Relaxed surfaces of Co5B2P (I4/mcm)

Miller indices refer to the conventional cell with roughly a = 5.4 Å, c = 10.2 Å. A slab's termination, or an adsorbate's site, needn't be the most stable one. Unless it was free, the lattice is the bulk crystal's, which may come from another functional.

A (001) slab (12 B, 30 Co and 6 P atoms, net moment 35.3 μB), relaxed in r2SCAN with the first 18 atoms held:
48
Lattice="5.4391 0 0 0 5.4391 0 0 0 28.8405" pbc="T T F"
P 0 0 11.95
P 2.72 2.72 11.95
Co 3.617 0.897 13.041
Co 0.897 1.822 13.041
Co 4.542 3.617 13.041
Co 1.822 4.542 13.041
Co 0 0 14.42
B 2.054 0.666 14.42
B 4.773 2.054 14.42
Co 2.72 2.72 14.42
B 0.666 3.385 14.42
B 3.385 4.773 14.42
Co 3.617 0.897 15.8
Co 0.897 1.822 15.8
Co 4.542 3.617 15.8
Co 1.822 4.542 15.8
P 0 0 16.89
P 2.72 2.72 16.89
P 0 0 7.046
Co 1.721 0.89 8.184
Co 4.549 1.721 8.184
Co 0.89 3.718 8.184
Co 3.718 4.549 8.184
B 3.371 0.681 9.46
B 0.681 2.068 9.46
Co 2.72 2.72 9.458
B 4.758 3.371 9.46
B 2.068 4.758 9.46
Co 0 0 9.606
Co 1.848 0.904 10.882
Co 4.535 1.848 10.882
Co 0.904 3.591 10.882
Co 3.591 4.535 10.882
Co 1.848 0.904 17.958
Co 4.535 1.848 17.958
Co 0.904 3.591 17.958
Co 3.591 4.535 17.958
Co 0 0 19.235
B 3.371 0.681 19.381
B 0.681 2.068 19.381
Co 2.72 2.72 19.383
B 4.758 3.371 19.381
B 2.068 4.758 19.381
Co 1.721 0.89 20.657
Co 4.549 1.721 20.657
Co 0.89 3.718 20.657
Co 3.718 4.549 20.657
P 0 0 21.794

A (001) slab (12 B, 30 Co and 6 P atoms, net moment 34.3 μB), relaxed in r2SCAN with the first 16 atoms held:
48
Lattice="5.4391 0 0 0 5.4391 0 0 0 27.75" pbc="T T F"
P 0 0 11.95
P 2.72 2.72 11.95
Co 1.822 0.897 13.041
Co 4.542 1.822 13.041
Co 0.897 3.617 13.041
Co 3.617 4.542 13.041
Co 0 0 14.42
B 3.385 0.666 14.42
B 0.666 2.054 14.42
Co 2.72 2.72 14.42
B 4.773 3.385 14.42
B 2.054 4.773 14.42
Co 1.822 0.897 15.8
Co 4.542 1.822 15.8
Co 0.897 3.617 15.8
Co 3.617 4.542 15.8
P 0 0 7.122
P 2.72 2.72 7.122
Co 3.729 1.009 8.137
Co 1.009 1.71 8.137
Co 4.43 3.729 8.137
Co 1.71 4.43 8.137
B 2.072 0.647 9.444
B 4.792 2.072 9.444
B 0.647 3.367 9.444
B 3.367 4.792 9.444
Co 0 0 9.549
Co 2.72 2.72 9.549
Co 3.61 0.891 10.865
Co 0.891 1.829 10.865
Co 4.548 3.61 10.865
Co 1.829 4.548 10.865
P 0 0 16.911
P 2.72 2.72 16.911
Co 3.607 0.887 17.957
Co 0.887 1.832 17.957
Co 4.552 3.607 17.957
Co 1.832 4.552 17.957
Co 0 0 19.325
Co 2.72 2.72 19.325
B 2.052 0.667 19.391
B 4.772 2.052 19.391
B 0.667 3.387 19.391
B 3.387 4.772 19.391
Co 3.649 0.93 20.661
Co 0.93 1.79 20.661
Co 4.509 3.649 20.661
Co 1.79 4.509 20.661

A (112) slab (16 B, 40 Co and 8 P atoms, net moment 46.1 μB), relaxed in r2SCAN:
64
Lattice="6.2608 0 0 0 7.692 0 0 0 26.1591" pbc="T T F"
Co 6.177 0.069 7.12
Co 1.422 1.964 7.573
B 5.587 1.918 7.739
Co 3.921 0.661 7.863
Co 3.878 3.239 7.853
P 1.89 7.616 8.302
P 1.907 3.97 8.388
B 5.006 4.926 8.44
B 5.019 6.673 8.4
Co 0.626 5.816 8.543
Co 3.189 5.779 8.762
Co 6.135 3.421 8.918
B 4.581 1.988 9.296
Co 6.224 0.745 9.439
Co 2.546 1.889 9.721
Co 4.015 3.833 10.138
Co 4.01 7.665 10.143
Co 5.379 5.753 10.401
Co 1.647 4.383 10.682
Co 1.681 7.052 10.671
B 3.286 5.746 10.815
Co 4.613 1.88 11.489
P 5.873 3.783 11.463
B 2.739 0.945 11.566
B 2.747 2.828 11.566
P 5.882 7.651 11.581
Co 0.872 1.898 11.756
B 2.111 5.727 12.266
Co 3.796 4.492 12.426
Co 3.767 7.007 12.465
Co 0.052 5.684 12.737
Co 1.582 3.795 13.098
Co 1.489 7.641 13.061
Co 3.019 1.838 13.422
Co 5.535 0.646 13.733
Co 5.565 3.161 13.694
B 0.96 1.881 13.893
Co 2.199 5.744 14.403
P 3.45 3.805 14.578
B 0.332 4.791 14.593
B 0.324 6.674 14.593
Co 4.719 5.726 14.67
P 3.459 7.629 14.696
B 6.045 1.9 15.344
Co 1.425 0.537 15.477
Co 1.39 3.206 15.489
Co 3.953 1.907 15.758
Co 5.322 3.819 16.016
Co 5.317 7.679 16.021
Co 0.525 5.735 16.438
Co 3.107 4.591 16.72
B 4.751 5.834 16.863
Co 3.197 7.267 17.241
Co 6.143 1.933 17.397
Co 2.446 1.97 17.616
B 4.325 1.08 17.72
P 1.164 0.124 17.771
B 4.313 2.827 17.759
P 1.181 3.77 17.857
Co 5.41 4.507 18.296
Co 5.454 7.085 18.306
B 3.744 5.764 18.42
Co 1.649 5.81 18.586
Co 3.155 3.915 19.039

A (102) slab (24 B, 60 Co and 12 P atoms, net moment 69.6 μB), relaxed in r2SCAN with the first 32 atoms held:
96
Lattice="5.4391 0 0 0 14.6954 0 0 0 24.0576" pbc="T T F"
Co 1.822 1.73 10.697
B 2.054 3.814 10.667
Co 3.617 9.078 10.697
B 3.385 11.162 10.667
Co 0.897 5.598 10.91
Co 4.542 12.946 10.91
Co 0 3.321 11.115
P 2.72 6.995 11.115
Co 0 10.669 11.115
P 2.72 14.343 11.115
Co 4.542 1.045 11.319
Co 0.897 8.393 11.319
Co 3.617 4.913 11.533
Co 1.822 12.261 11.533
B 3.385 2.829 11.562
B 2.054 10.176 11.562
B 0.666 1.801 12.495
Co 4.542 7.065 12.525
B 4.773 9.149 12.495
Co 0.897 14.412 12.525
Co 1.822 3.585 12.739
Co 3.617 10.933 12.739
Co 2.72 1.308 12.943
P 0 4.982 12.943
Co 2.72 8.656 12.943
P 0 12.33 12.943
Co 1.822 6.379 13.147
Co 3.617 13.727 13.147
B 4.773 0.816 13.391
Co 4.542 2.9 13.361
B 0.666 8.163 13.391
Co 0.897 10.248 13.361
B 3.413 0.399 7.039
B 2.026 7.746 7.039
Co 1.828 5.748 7.234
Co 3.611 13.096 7.234
Co 4.309 2.164 7.301
Co 1.13 9.512 7.301
Co 0.001 0.014 7.408
P 2.663 3.68 7.426
Co 5.438 7.362 7.408
P 2.776 11.028 7.426
B 3.42 6.889 7.627
B 2.019 14.237 7.627
Co 4.391 5.112 7.736
Co 1.048 12.46 7.736
Co 1.946 1.567 7.939
Co 3.493 8.914 7.939
B 0.603 5.803 8.778
B 4.836 13.151 8.778
Co 0.899 3.721 8.855
Co 4.54 11.068 8.855
Co 3.67 0.209 9.135
Co 1.769 7.556 9.135
P 0.028 1.668 9.19
P 5.411 9.016 9.19
Co 2.704 5.328 9.372
Co 2.735 12.676 9.372
Co 3.648 3.085 9.504
Co 1.792 10.433 9.504
B 4.756 4.85 9.715
Co 4.525 6.957 9.67
B 0.683 12.198 9.715
Co 0.914 14.305 9.67
B 3.402 7.127 14.343
B 2.037 14.475 14.343
Co 3.633 5.02 14.388
Co 1.806 12.368 14.388
Co 0.928 1.545 14.554
Co 4.511 8.892 14.554
Co 0.015 6.65 14.686
Co 5.424 13.997 14.686
P 2.748 2.962 14.868
Co 0.951 4.421 14.922
P 2.691 10.31 14.868
Co 4.488 11.769 14.922
Co 3.619 0.909 15.203
Co 1.82 8.257 15.203
B 2.116 6.175 15.28
B 3.323 13.522 15.28
Co 4.665 3.063 16.119
Co 0.774 10.411 16.119
Co 3.768 6.866 16.322
Co 1.671 14.213 16.322
B 4.738 5.089 16.43
B 0.701 12.436 16.43
P 5.382 0.95 16.632
Co 2.72 4.616 16.65
P 0.057 8.297 16.632
Co 2.719 11.963 16.65
Co 1.59 2.466 16.757
Co 0.891 6.229 16.824
Co 3.849 9.813 16.757
Co 4.548 13.577 16.824
B 0.693 4.231 17.018
B 4.746 11.579 17.018

A (213) slab (24 B, 60 Co and 12 P atoms, net moment 69.2 μB), relaxed in r2SCAN with the first 35 atoms held:
96
Lattice="6.2608 0 0 2.3626 11.9304 0 0 0 25.2706" pbc="T T F"
P 1.949 7.053 10.434
Co 3.991 10.355 10.426
Co 3.898 2.948 10.923
Co 6.168 7.47 11.42
P 8.21 10.772 11.412
B 4.501 8.724 11.642
Co 1.628 3.41 11.738
Co 5.389 4.723 11.733
B 5.079 11.722 11.662
Co 4.585 0.741 11.753
Co 3.898 6.667 11.902
Co 0.849 0.663 12.05
B 2.717 1.612 12.141
Co 2.408 8.611 12.071
Co 6.168 9.924 12.066
B 3.295 4.61 12.161
P 5.847 2.562 12.391
Co 1.628 5.864 12.383
Co 3.898 10.387 12.88
Co 3.805 2.979 13.377
P 5.847 6.281 13.369
B 2.138 4.232 13.598
B 2.717 7.23 13.619
Co 3.026 0.232 13.689
Co 4.585 8.18 13.71
Co 7.889 10.849 13.694
Co 1.536 2.176 13.858
Co 6.306 4.12 14.027
Co 3.805 5.433 14.022
Co 7.11 8.102 14.007
B 0.933 0.119 14.118
B 2.717 9.051 14.098
Co 5.526 1.372 14.34
P 5.847 10.001 14.347
Co 1.536 5.895 14.837
Co 6.259 0.016 7.091
P 4.32 7.873 7.548
Co 2.277 4.685 7.743
B 6.839 5.785 7.805
B 7.405 8.834 7.848
Co 1.442 1.817 7.94
Co 6.231 3.813 7.937
Co 3.987 0.414 7.984
Co 2.994 9.635 8.038
B 7.408 10.565 8.013
B 5.618 1.734 8.086
Co 4.694 5.689 8.166
Co 2.251 7.114 8.163
Co 5.578 9.699 8.235
P 4.27 11.528 8.267
Co 3.982 2.973 8.509
Co 6.219 7.433 8.738
Co 6.176 0.053 9.477
P 1.926 3.344 9.466
B 4.508 1.316 9.669
B 5.085 4.286 9.673
Co 4.007 7.846 9.81
Co 6.948 5.28 9.876
Co 7.662 9.168 9.863
Co 6.298 11.159 10.017
Co 2.437 1.142 10.113
Co 6.166 2.5 10.092
Co 3.214 5.152 10.12
B 5.084 6.115 10.158
B 5.631 9.099 10.191
P 3.469 1.801 15.312
Co 3.821 10.287 15.353
B 8.461 11.657 15.539
B 6.619 2.739 15.601
Co 2.222 3.707 15.639
Co 5.54 6.375 15.651
Co 2.908 7.706 15.68
Co 7.665 9.623 15.748
Co 4.744 3.57 15.876
Co 6.425 11.649 15.904
Co 1.43 0.995 15.954
B 6.606 4.57 16.075
B 7.11 7.615 16.103
P 3.531 5.535 16.304
Co 5.579 8.896 16.886
Co 5.516 1.453 17.033
Co 1.471 5.903 17.209
P 3.552 9.27 17.459
Co 2.299 11.112 17.477
Co 3.219 1.745 17.595
Co 0.768 3.18 17.595
B 6.104 7.105 17.591
B 6.729 10.273 17.639
Co 4.851 11.184 17.743
Co 5.467 5.048 17.786
Co 4.062 7.083 17.779
Co 7.829 8.44 17.809
B 4.352 0.046 17.919
B 4.858 3.093 17.944
Co 3.154 4.194 18.016
P 1.158 1 18.232
